Relaxed structures from a DFT study of interstitial H near the interface of amorphous ZrO2 on amorphous Al2O3

They can include metastable forms and reference structures, such as a clean host or a free molecule. Learned potentials proposed many of the starting structures, and made any amorphous part.

A periodic cell (Al52HO158Zr40, net moment 1 μB), relaxed in r2SCAN:
251
Lattice="11 0 0 0 11 0 0 0 23.5601" pbc="T T T"
O 0.712 4.516 0.105
Zr 0.02 6.546 0.18
Zr 1.117 9.482 0.301
Zr 4.608 2.251 0.437
O 2.314 0.156 0.483
O 9.595 3.096 0.512
O 3.853 5.359 0.477
O 6.965 7.17 0.538
Zr 8.092 1.805 0.783
O 9.883 8.175 0.993
Zr 7.926 8.863 1.007
Zr 4.417 10 1.014
O 1.371 7.641 1.441
O 4.321 7.734 1.417
O 8.507 10.923 1.367
O 0.838 1.931 1.621
O 7.45 4.928 1.592
O 6.225 9.771 1.757
Zr 5.404 5.745 1.909
O 4.302 1.03 1.989
O 4.994 3.637 2.044
O 10.198 5.76 2.085
Zr 10.991 3.788 2.161
O 0.575 9.963 2.238
O 6.927 1.62 2.556
O 3.171 9.816 2.623
Zr 2.016 0.599 2.741
Zr 10.636 8.168 2.924
O 1.653 4.3 3.012
O 8.479 8.964 3.079
Zr 2.965 7.865 3.215
Zr 8.345 5.339 3.391
O 3.946 6.091 3.362
O 6.682 6.676 3.374
Zr 7.419 10.784 3.357
Zr 5.172 2.337 3.621
O 9.54 3.584 3.635
O 1.209 7.038 3.936
O 3.259 1.603 4.097
O 6.996 3.943 4.238
O 9.001 0.685 4.285
O 9.456 6.979 4.322
O 0.956 0.741 4.463
O 6.125 9.629 4.47
Zr 2.717 4.875 4.574
O 4.454 3.869 4.747
O 10.998 9.053 4.81
Zr 7.509 7.951 4.877
Zr 8.356 2.514 5.087
O 3.456 8.404 5.067
O 6.459 1.52 5.188
O 1.743 3.362 5.615
Zr 10.394 10.818 5.561
O 7.601 6.01 5.731
Zr 0.156 7.16 5.772
O 8.601 9.486 5.762
Zr 2.33 1.389 5.977
Zr 5.9 4.78 6.007
O 1.732 5.866 6.112
Zr 4.797 9.443 6.121
O 4.172 0.412 6.251
O 10.074 1.978 6.325
O 4.261 5.954 6.45
O 10.25 5.444 6.486
O 6.468 8.285 6.621
O 7.806 3.527 6.754
O 1.31 10.838 6.776
O 4.947 3.278 7.206
Zr 0.735 4.138 7.222
Zr 5.789 1.388 7.424
O 1.051 8.04 7.383
O 7.813 0.776 7.615
O 9.948 10.448 7.611
Zr 8.507 5.356 7.659
Zr 2.936 6.875 7.677
Zr 7.864 9.525 7.673
O 1.617 2.348 7.909
O 3.739 8.752 7.917
O 5.849 10.325 7.912
O 6.467 5.334 8.008
O 8.912 7.52 8.006
Zr 9.524 1.627 8.286
Zr 0.732 9.828 8.441
O 10.032 3.774 8.469
O 1.633 5.407 8.518
O 3.979 1.005 8.818
Zr 5.168 4.198 9.044
O 6.201 2.377 9.232
O 4.145 6.045 9.382
O 10.995 0.755 9.539
Zr 4.328 10.075 9.48
O 8.613 5.571 9.732
O 8.493 9.521 9.664
Zr 2.267 1.776 9.766
O 3.301 3.634 9.816
O 2.197 10.433 9.786
Zr 9.404 7.521 10.041
O 5.841 8.521 10.1
O 0.088 8.69 10.054
O 8.96 2.232 10.195
O 2.372 7.425 10.228
Zr 2.184 5.317 10.479
O 5.818 0.001 10.634
O 0.892 3.647 10.607
Zr 9.685 4.08 10.688
O 10.821 6.05 11.012
Zr 4.486 7.314 11.003
O 5.782 4.058 11.071
Zr 5.667 1.916 11.158
Zr 7.246 9.706 11.22
O 3.742 1.593 11.444
O 3.725 9.173 11.416
Zr 10.182 0.865 11.495
Zr 1.625 9.027 11.515
O 8.328 7.892 11.699
O 1.328 1.39 11.75
O 8.185 0.407 11.975
O 3.369 5.907 12.146
O 6.077 6.587 12.249
O 10.271 2.765 12.347
Al 1.005 3.117 12.345
Al 6.585 4.902 12.333
O 10.955 10.107 12.289
O 8.366 4.64 12.384
Al 0.157 6.284 12.739
Al 2.781 1.17 12.905
O 1.404 7.503 12.908
O 6.456 2.093 13.013
O 1.009 4.784 13.078
Al 7.256 7.534 13.172
O 6.748 9.246 13.196
O 2.111 10.454 13.417
Al 8.067 1.258 13.598
O 2.287 2.813 13.58
O 4.266 0.589 13.811
Al 2.844 6.564 13.767
H 9.492 6.8 13.802
O 9.796 0.704 13.868
O 6.528 4.579 14.09
O 8.539 6.745 14.147
Al 0.313 10.651 14.066
O 3.559 8.202 14.173
Al 8.292 4.436 14.253
Al 5.593 1.5 14.451
O 8.589 2.735 14.514
Al 3.554 10.024 14.479
O 4.343 5.84 14.707
O 6.976 0.434 14.819
Al 1.567 4.098 14.811
Al 6.729 9.65 14.943
O 6.517 7.535 15.012
O 0.828 1.193 15.068
Al 10.221 2.112 15.058
O 1.94 5.858 15.226
Al 4.769 7.534 15.283
O 10.822 3.867 15.368
Al 5.318 4.556 15.355
O 10.804 9.609 15.394
O 5.058 9.572 15.583
O 5.171 2.743 15.654
O 8.199 9.192 15.825
O 8.417 5.078 15.976
Al 8.174 7.324 15.957
O 3.029 10.871 15.975
Al 2.132 1.372 16.228
O 2.351 3.217 16.18
O 9.932 7.042 16.406
O 9.661 1.236 16.508
Al 9.289 10.432 16.538
Al 10.233 5.171 16.596
Al 10.997 8.427 16.695
O 4.173 7.308 16.922
Al 2.268 6.267 16.985
O 5.8 4.883 17.075
Al 4.285 10.309 17.204
Al 5.489 2.353 17.425
O 1.568 7.912 17.354
Al 7.592 4.693 17.527
O 0.711 5.484 17.525
O 7.218 2.858 17.596
O 7.329 7.092 17.598
O 5.319 0.669 17.679
Al 8.524 1.688 17.743
O 7.989 0.021 17.775
O 10.299 9.686 17.812
O 2.428 1.563 17.94
Al 2.47 3.402 17.975
Al 5.582 7.579 17.97
O 9.566 4.379 18.119
O 3.142 5.161 18.105
O 5.455 9.286 18.193
O 2.908 10.079 18.398
O 4.352 3.141 18.608
Al 4.846 4.955 18.645
Al 6.755 10.323 18.791
Al 2.084 8.654 18.874
O 1.102 3.55 19.144
Al 0.1 5.062 19.212
O 9.149 2.047 19.326
O 7.589 5.136 19.27
O 5.289 6.559 19.338
Al 2.614 0.516 19.446
Al 8 7.002 19.388
Al 10.633 10.368 19.413
O 9.726 6.876 19.628
O 7.604 8.895 19.574
O 0.789 0.631 19.73
Al 8.774 3.832 19.769
O 0.643 8.992 19.852
O 1.075 6.225 20.222
O 3.006 7.913 20.163
O 6.652 0.425 20.265
Al 0.906 2.304 20.377
O 5.283 4.421 20.444
O 2.665 2.001 20.488
Al 3.902 3.207 20.588
Al 10.972 7.56 20.615
O 9.392 10.759 20.576
Al 8.222 1.26 20.685
O 10.2 4.242 20.745
O 3.693 10.651 20.751
O 7.758 3.007 20.994
Al 2.659 6.309 21.008
Al 5.768 6.073 21.103
O 7.263 7.025 21.109
Al 7.21 8.764 21.285
Al 3.937 8.907 21.33
Al 5.23 0.303 21.433
O 2.925 4.537 21.35
O 4.999 2.221 21.596
O 5.622 9.387 21.658
Al 6.325 3.454 21.807
O 4.37 6.943 21.871
O 0.388 2.407 22.091
O 0.074 8.075 22.321
Al 9.455 10.621 22.33
O 8.416 1.027 22.469
Al 10.313 3.862 22.545
O 6.436 5.071 22.506
O 8.308 9.294 22.566
O 2.015 6.405 22.741
O 9.388 5.51 22.94
O 3.135 8.89 23.026
O 0.01 10.946 23.04
Al 2.485 4.554 23.125
O 5.096 0.36 23.223
O 2.735 2.783 23.437
Al 1.248 1.54 23.45
O 6.536 2.73 23.486
Al 7.728 5.675 23.526
Al 3.53 7.084 23.494

A periodic cell (Al52HO158Zr40, charge +1), relaxed in r2SCAN:
251
Lattice="11 0 0 0 11 0 0 0 23.5601" pbc="T T T"
O 0.683 4.507 0.09
Zr 0.002 6.542 0.177
Zr 1.104 9.477 0.302
Zr 4.587 2.253 0.445
O 2.304 0.154 0.478
O 9.572 3.098 0.501
O 3.825 5.36 0.488
O 6.945 7.162 0.534
Zr 8.078 1.795 0.782
O 9.878 8.176 0.99
Zr 7.916 8.851 1.007
Zr 4.412 9.995 1.013
O 1.364 7.632 1.438
O 4.311 7.737 1.419
O 8.491 10.912 1.362
O 0.806 1.916 1.604
O 7.439 4.928 1.593
O 6.217 9.761 1.76
Zr 5.405 5.757 1.893
O 4.298 1.032 1.987
O 4.982 3.645 2.046
Zr 10.954 3.769 2.129
O 10.186 5.763 2.081
O 0.573 9.954 2.234
O 6.928 1.623 2.566
O 3.169 9.819 2.624
Zr 2.014 0.599 2.72
O 1.655 4.282 2.919
Zr 10.639 8.144 2.916
O 8.477 8.957 3.072
Zr 2.979 7.882 3.235
Zr 7.414 10.778 3.346
Zr 8.332 5.343 3.395
O 3.964 6.106 3.37
O 6.684 6.696 3.357
Zr 5.176 2.35 3.623
O 9.517 3.58 3.614
O 1.237 6.999 3.929
O 3.282 1.571 4.095
O 9.007 0.685 4.243
O 6.97 3.941 4.235
O 9.469 6.981 4.324
O 0.958 0.737 4.43
Zr 2.68 4.874 4.477
O 6.114 9.64 4.472
O 4.412 3.87 4.759
O 0.028 9.031 4.796
Zr 7.516 7.965 4.859
Zr 8.351 2.496 5.058
O 3.46 8.436 5.088
O 6.447 1.535 5.201
O 1.724 3.353 5.536
Zr 10.406 10.812 5.515
O 7.612 5.999 5.67
O 8.607 9.517 5.718
Zr 0.192 7.156 5.766
Zr 2.341 1.394 5.945
Zr 5.868 4.796 5.991
O 1.799 5.86 6.093
Zr 4.809 9.472 6.138
O 4.177 0.448 6.327
O 10.097 1.933 6.261
O 10.321 5.405 6.437
O 4.327 6.034 6.46
O 6.485 8.308 6.615
O 7.884 3.521 6.747
O 1.332 10.841 6.743
O 5.011 3.332 7.244
Zr 0.854 4.151 7.176
O 1.092 8.038 7.371
Zr 5.805 1.419 7.454
Zr 8.535 5.367 7.525
O 7.821 0.772 7.551
Zr 7.879 9.557 7.634
O 9.982 10.448 7.59
Zr 2.985 6.9 7.66
O 1.764 2.372 7.882
O 8.977 7.514 7.878
O 3.737 8.786 7.937
O 5.868 10.342 7.948
O 6.51 5.391 7.956
Zr 9.563 1.574 8.205
O 10.208 3.695 8.408
Zr 0.798 9.844 8.417
O 1.677 5.444 8.516
O 4.088 1.052 8.957
Zr 5.298 4.277 9.086
O 6.269 2.421 9.259
O 4.195 6.081 9.444
O 0.074 0.786 9.495
Zr 4.359 10.084 9.52
O 8.676 5.495 9.585
O 8.498 9.513 9.611
Zr 2.293 1.785 9.788
O 3.424 3.634 9.796
O 2.23 10.47 9.788
Zr 9.46 7.493 9.904
O 0.118 8.699 10.015
O 8.975 2.212 10.063
O 5.795 8.528 10.125
O 2.381 7.42 10.317
Zr 9.843 4.055 10.408
Zr 2.326 5.303 10.452
O 0.994 3.699 10.635
O 5.824 10.978 10.768
Zr 5.579 1.925 11.112
O 10.66 6.062 11.082
Zr 4.473 7.379 11.112
O 5.857 4.1 11.153
Zr 7.29 9.635 11.214
Zr 10.187 0.877 11.424
O 8.244 7.729 11.421
O 3.647 1.653 11.498
Zr 1.602 9.002 11.54
O 3.702 9.227 11.47
O 1.227 1.45 11.823
O 8.258 0.352 11.94
O 10.119 2.882 12.171
O 3.304 5.844 12.201
O 10.942 10.096 12.263
Al 0.865 3.21 12.389
O 5.958 6.705 12.388
Al 6.308 5 12.552
Al 10.925 6.364 12.804
Al 2.705 1.22 12.95
O 6.471 2.001 12.937
O 8.081 5.343 12.921
O 1.294 7.485 12.963
Al 7.648 7.25 13.07
O 0.676 4.821 13.242
O 7.148 9.065 13.201
O 2.107 10.454 13.425
Al 8.097 1.248 13.52
O 2.174 2.901 13.595
O 9.554 7.244 13.676
O 4.239 0.619 13.812
O 9.87 0.791 13.807
Al 2.775 6.562 13.793
Al 0.321 10.65 14.037
H 9.917 8.064 14.071
O 3.613 8.15 14.101
O 6.281 4.267 14.182
Al 5.616 1.486 14.425
Al 8.041 4.349 14.401
Al 3.608 9.984 14.424
O 8.582 2.723 14.489
O 4.313 5.782 14.698
O 7.026 0.411 14.762
Al 6.857 9.634 14.836
Al 1.478 4.106 14.862
O 6.793 7.239 14.909
O 0.846 1.134 15.134
Al 10.224 2.087 15.104
Al 4.925 7.458 15.159
O 1.899 5.852 15.255
O 10.776 9.495 15.269
O 5.195 9.443 15.434
O 10.792 3.796 15.511
Al 5.111 4.431 15.462
O 5.089 2.594 15.745
O 8.173 9.149 15.916
O 8.35 5.176 15.955
O 3.125 10.806 15.963
Al 8.144 7.31 16.125
Al 2.205 1.33 16.221
O 2.373 3.21 16.177
O 9.904 7.041 16.429
O 9.596 1.198 16.498
Al 10.203 5.161 16.623
Al 9.203 10.425 16.614
Al 0.006 8.427 16.661
O 4.241 7.287 16.812
Al 2.24 6.25 16.993
O 5.748 4.839 17.106
Al 4.288 10.244 17.231
O 1.572 7.906 17.341
Al 5.468 2.274 17.492
O 7.191 2.843 17.597
Al 7.546 4.702 17.558
O 0.67 5.494 17.554
O 7.283 7.041 17.67
O 7.976 0.021 17.841
O 5.343 0.583 17.775
Al 8.508 1.694 17.768
O 10.333 9.703 17.767
O 2.465 1.53 17.93
Al 2.461 3.369 17.98
Al 5.529 7.527 17.976
O 9.476 4.379 18.096
O 3.124 5.138 18.091
O 5.442 9.229 18.182
O 2.892 10.054 18.4
O 4.33 3.108 18.641
Al 4.815 4.917 18.684
Al 6.691 10.325 18.809
Al 2.054 8.639 18.882
O 1.067 3.522 19.12
Al 0.086 5.051 19.235
O 9.142 2.052 19.34
O 7.539 5.12 19.311
O 5.222 6.534 19.356
Al 7.961 6.99 19.448
Al 10.617 10.359 19.404
Al 2.607 0.497 19.451
O 9.688 6.863 19.645
O 7.566 8.889 19.59
O 0.777 0.617 19.701
Al 8.737 3.829 19.786
O 0.603 8.972 19.835
O 1.053 6.221 20.227
O 2.975 7.91 20.173
O 6.632 0.415 20.295
Al 0.875 2.282 20.367
O 2.631 1.986 20.489
O 5.248 4.403 20.47
Al 3.864 3.191 20.623
Al 10.941 7.55 20.622
O 9.381 10.75 20.568
Al 8.208 1.247 20.696
O 10.178 4.246 20.73
O 3.678 10.642 20.753
O 7.734 2.992 21.004
Al 2.635 6.307 21.024
Al 5.725 6.059 21.129
O 7.214 7.023 21.136
Al 7.177 8.767 21.302
Al 3.91 8.897 21.344
O 2.888 4.531 21.355
Al 5.208 0.296 21.453
O 4.97 2.209 21.613
O 5.59 9.38 21.681
Al 6.302 3.441 21.82
O 4.333 6.937 21.885
O 0.357 2.399 22.075
O 0.053 8.075 22.318
Al 9.448 10.607 22.325
O 8.416 1.016 22.472
Al 10.292 3.86 22.535
O 6.409 5.058 22.521
O 8.295 9.286 22.566
O 1.986 6.399 22.747
O 9.369 5.508 22.926
O 3.11 8.885 23.033
O 0.007 10.941 23.024
Al 2.46 4.548 23.137
O 5.089 0.359 23.234
Al 1.224 1.528 23.436
O 2.712 2.776 23.433
O 6.52 2.717 23.492
Al 7.713 5.668 23.524
Al 3.492 7.082 23.514

A periodic cell (Al52HO158Zr40, charge +1), relaxed in r2SCAN:
251
Lattice="11 0 0 0 11 0 0 0 23.5601" pbc="T T T"
O 0.677 4.514 0.131
Zr 10.992 6.571 0.137
Al 3.249 7.134 0.096
Zr 4.597 2.252 0.438
Zr 1.101 9.471 0.389
O 9.584 3.099 0.516
O 7.066 7.262 0.504
O 2.295 0.155 0.585
O 3.697 5.408 0.551
Zr 8.121 1.774 0.822
O 10.091 8.299 1.029
Zr 8.03 8.922 1.059
Zr 4.471 9.973 1.065
O 1.641 7.546 1.276
O 4.357 7.767 1.423
O 8.591 10.929 1.438
O 7.416 4.985 1.589
O 0.821 1.937 1.659
O 6.304 9.815 1.769
Zr 5.331 5.785 1.875
O 4.333 1.063 2.004
O 4.987 3.663 2.003
Zr 10.991 3.806 2.146
O 10.2 5.875 2.102
O 0.749 9.804 2.396
O 6.962 1.605 2.599
O 3.318 9.861 2.73
Zr 2.076 0.599 2.764
O 1.616 4.314 3.049
Zr 10.627 8.036 3.043
O 8.495 8.915 3.109
Zr 2.952 7.918 3.263
Zr 8.278 5.332 3.389
O 3.923 6.134 3.372
O 6.629 6.687 3.381
Zr 7.425 10.767 3.465
Zr 5.187 2.375 3.591
O 9.488 3.598 3.565
O 1.229 7.042 3.926
O 3.296 1.599 4.115
O 9.082 0.73 4.191
O 6.94 3.909 4.217
O 9.383 6.941 4.393
O 0.984 0.743 4.468
O 6.041 9.545 4.455
Zr 2.655 4.973 4.591
O 4.406 3.903 4.699
Zr 7.452 7.927 4.869
Zr 8.362 2.496 5.013
O 10.897 8.952 4.956
O 6.493 1.424 5.148
O 3.417 8.36 5.177
Zr 10.415 10.823 5.505
O 1.796 3.387 5.629
O 8.455 9.674 5.623
O 7.52 5.964 5.712
Zr 2.355 1.41 5.971
Zr 5.827 4.743 5.986
Zr 10.911 7.131 6.042
Zr 4.776 9.437 6.139
O 1.607 5.902 6.16
O 4.172 0.408 6.27
O 10.052 1.964 6.27
O 10.191 5.163 6.287
O 4.174 5.905 6.452
O 7.72 3.441 6.716
O 6.506 8.297 6.662
O 1.329 10.852 6.766
O 4.86 3.247 7.192
Zr 0.739 4.121 7.205
Zr 5.773 1.41 7.407
O 1.103 8.076 7.44
Zr 8.496 5.239 7.54
O 7.799 0.794 7.628
O 9.376 7.317 7.649
Zr 7.828 9.679 7.564
O 9.944 10.444 7.559
Zr 2.891 6.894 7.658
O 1.595 2.33 7.906
O 5.837 10.351 7.92
O 6.432 5.284 7.988
O 3.761 8.737 7.976
Zr 9.556 1.615 8.229
O 10.017 3.729 8.429
Zr 0.771 9.861 8.422
O 1.537 5.462 8.548
O 3.985 0.987 8.855
Zr 5.1 4.209 9.033
O 6.185 2.409 9.214
O 4.092 6.065 9.432
O 0.027 0.742 9.488
O 8.431 9.286 9.486
Zr 4.345 10.042 9.527
O 8.625 5.574 9.583
Zr 2.292 1.781 9.759
O 3.206 3.656 9.784
O 2.211 10.399 9.839
Zr 9.508 7.443 9.894
O 0.083 8.73 10.041
O 8.935 2.162 10.117
O 5.817 8.48 10.156
O 2.289 7.413 10.339
Zr 2.104 5.337 10.493
Zr 9.615 4.035 10.616
O 0.799 3.712 10.661
O 5.878 10.953 10.663
Zr 5.712 1.888 11.123
O 5.625 4.045 11.076
O 10.706 6.071 11.091
Zr 4.506 7.261 11.086
Zr 7.317 9.602 11.168
Zr 10.226 0.814 11.403
O 3.781 1.63 11.436
Zr 1.619 8.984 11.517
O 3.729 9.124 11.457
O 8.493 7.834 11.587
O 1.343 1.431 11.718
O 8.276 0.315 11.947
O 8.278 4.447 12.164
O 3.241 5.912 12.218
O 6.2 6.557 12.218
O 10.185 2.636 12.29
Al 6.551 4.826 12.291
O 10.998 10.115 12.296
Al 0.881 3.134 12.374
Al 2.814 1.226 12.877
Al 10.79 6.255 12.867
O 6.542 2.095 12.963
Al 7.594 7.342 13.105
O 1.107 7.478 13.114
O 7.006 9.093 13.147
O 0.674 4.745 13.227
O 2.177 10.519 13.372
Al 8.17 1.296 13.531
O 2.184 2.827 13.587
O 9.13 6.31 13.698
O 4.314 0.644 13.811
Al 2.788 6.577 13.828
O 9.819 0.624 13.995
Al 0.406 10.695 14.021
Al 8.428 4.528 14.139
O 6.64 4.621 14.059
O 3.568 8.195 14.141
H 0.591 8.444 14.344
Al 5.678 1.528 14.425
Al 3.627 10.027 14.417
O 8.683 2.795 14.462
O 4.412 5.879 14.667
O 7.069 0.437 14.755
Al 6.884 9.655 14.814
Al 1.518 4.054 14.855
O 6.811 7.365 14.913
O 0.335 9.15 15.022
O 0.813 1.077 15.215
Al 10.213 2.068 15.158
Al 4.924 7.551 15.193
Al 5.417 4.619 15.318
O 1.965 5.797 15.256
O 5.218 9.486 15.436
O 10.835 3.782 15.525
O 5.24 2.816 15.578
O 8.309 9.202 15.809
O 3.098 10.791 15.942
O 8.422 5.204 15.976
Al 8.212 7.277 16.094
O 2.389 3.163 16.181
Al 2.211 1.31 16.252
O 9.977 7.07 16.396
O 9.525 1.25 16.573
Al 10.226 5.146 16.624
Al 0.083 8.412 16.657
Al 9.048 10.521 16.694
O 4.314 7.374 16.85
Al 2.246 6.218 16.999
O 5.835 4.921 17.07
Al 4.34 10.294 17.185
O 1.628 7.883 17.344
Al 5.461 2.405 17.355
O 5.281 0.729 17.48
Al 7.615 4.678 17.526
O 0.695 5.474 17.542
O 7.187 2.88 17.594
O 10.411 9.817 17.579
O 7.348 7.174 17.673
Al 8.461 1.741 17.845
O 7.939 0.039 17.954
O 2.487 1.53 17.954
Al 2.511 3.371 17.979
Al 5.597 7.62 18.005
O 9.532 4.352 18.117
O 3.17 5.166 18.088
O 5.517 9.342 18.216
O 2.956 10.062 18.386
O 4.376 3.163 18.603
Al 4.88 4.979 18.654
Al 2.123 8.642 18.866
Al 6.801 10.238 18.999
O 1.125 3.523 19.139
Al 0.126 5.032 19.23
O 7.571 5.13 19.266
Al 10.666 10.398 19.331
O 9.122 2.089 19.391
O 5.284 6.592 19.371
Al 2.666 0.492 19.457
Al 7.965 6.957 19.474
O 9.694 6.852 19.638
O 0.831 0.621 19.721
O 7.612 8.835 19.728
O 0.592 8.964 19.708
Al 8.768 3.872 19.821
O 1.095 6.243 20.152
O 2.992 7.936 20.191
O 6.649 0.445 20.336
Al 0.956 2.287 20.395
O 2.707 1.987 20.488
O 5.3 4.435 20.466
O 9.423 10.767 20.513
Al 3.925 3.215 20.601
Al 10.969 7.556 20.568
Al 8.228 1.289 20.752
O 10.222 4.273 20.75
O 3.718 10.626 20.763
Al 2.65 6.314 21.014
O 7.791 3.057 21.089
Al 5.668 6.077 21.199
O 7.232 6.934 21.202
O 2.928 4.529 21.347
Al 7.206 8.669 21.445
Al 3.927 8.872 21.407
Al 5.22 0.294 21.482
O 5.008 2.232 21.626
O 5.626 9.359 21.717
Al 6.327 3.462 21.877
O 4.278 6.955 21.945
O 0.392 2.407 22.092
O 0.029 8.083 22.262
Al 9.528 10.595 22.27
O 8.478 0.989 22.491
Al 10.299 3.855 22.555
O 6.309 5.069 22.63
O 8.383 9.288 22.59
O 1.905 6.36 22.66
O 9.363 5.508 22.941
O 0.051 10.948 23.041
Al 2.442 4.547 23.12
O 3.077 8.927 23.057
O 5.063 0.348 23.247
O 2.714 2.775 23.44
Al 1.229 1.528 23.486
O 6.554 2.678 23.516
Al 7.699 5.714 23.519
